Relaxed surfaces of TiAu (P4/nmm)

Miller indices refer to the conventional cell with roughly a = 3.3 Å, c = 6.1 Å. A slab's termination, or an adsorbate's site, needn't be the most stable one. Unless it was free, the lattice is the bulk crystal's, which may come from another functional.

A (001) slab (4 Au and 4 Ti atoms), relaxed in r2SCAN:
8
Lattice="3.3263 0 0 0 3.3263 0 0 0 25.1712" pbc="T T F"
Au 2.495 2.495 7.318
Ti 0.832 0.832 8.709
Ti 2.495 2.495 10.372
Au 0.832 0.832 11.745
Au 2.495 2.495 13.426
Ti 0.832 0.832 14.8
Ti 2.495 2.495 16.462
Au 0.832 0.832 17.853

A (001) slab with CO added as an adsorbate (16 Au, 1 C, 1 O and 16 Ti atoms), relaxed in r2SCAN with the first 16 atoms held:
34
Lattice="6.6525 0 0 0 6.6525 0 0 0 25.1712" pbc="T T F"
Au 2.495 2.495 6.068
Au 5.821 2.495 6.068
Au 2.495 5.821 6.068
Au 5.821 5.821 6.068
Ti 0.832 0.832 7.459
Ti 4.158 0.832 7.459
Ti 0.832 4.158 7.459
Ti 4.158 4.158 7.459
Ti 2.495 2.495 9.122
Ti 5.821 2.495 9.122
Ti 2.495 5.821 9.122
Ti 5.821 5.821 9.122
Au 0.832 0.832 10.495
Au 4.158 0.832 10.495
Au 0.832 4.158 10.495
Au 4.158 4.158 10.495
Au 2.495 2.494 12.176
Au 5.821 2.494 12.172
Au 2.495 5.821 12.172
Au 5.821 5.821 12.191
Ti 0.856 0.856 13.548
Ti 4.133 0.856 13.548
Ti 0.856 4.133 13.548
Ti 4.133 4.133 13.548
Ti 5.821 5.82 15.099
Ti 5.821 2.494 15.19
Ti 2.495 5.821 15.19
Ti 2.495 2.493 15.43
Au 0.704 0.705 16.601
Au 4.285 0.705 16.601
Au 0.707 4.283 16.6
Au 4.283 4.283 16.6
C 2.495 2.488 17.582
O 2.495 2.486 18.743

A (001) slab with CO added as an adsorbate (16 Au, 1 C, 1 O and 16 Ti atoms), relaxed in r2SCAN with the first 16 atoms held:
34
Lattice="6.6525 0 0 0 6.6525 0 0 0 25.1712" pbc="T T F"
Au 2.495 2.495 6.068
Au 5.821 2.495 6.068
Au 2.495 5.821 6.068
Au 5.821 5.821 6.068
Ti 0.832 0.832 7.459
Ti 4.158 0.832 7.459
Ti 0.832 4.158 7.459
Ti 4.158 4.158 7.459
Ti 2.495 2.495 9.122
Ti 5.821 2.495 9.122
Ti 2.495 5.821 9.122
Ti 5.821 5.821 9.122
Au 0.832 0.832 10.495
Au 4.158 0.832 10.495
Au 0.832 4.158 10.495
Au 4.158 4.158 10.495
Au 2.478 2.478 12.179
Au 5.838 2.478 12.179
Au 2.478 5.837 12.179
Au 5.838 5.838 12.179
Ti 4.157 0.832 13.53
Ti 0.832 4.158 13.531
Ti 4.158 4.158 13.51
Ti 0.832 0.832 13.648
Ti 2.512 2.51 15.194
Ti 5.806 2.51 15.191
Ti 2.512 5.806 15.194
Ti 5.806 5.806 15.191
Au 0.828 0.832 16.623
Au 4.164 0.832 16.568
Au 0.834 4.158 16.566
Au 4.159 4.158 16.588
C 0.907 0.832 18.651
O 0.953 0.832 19.788
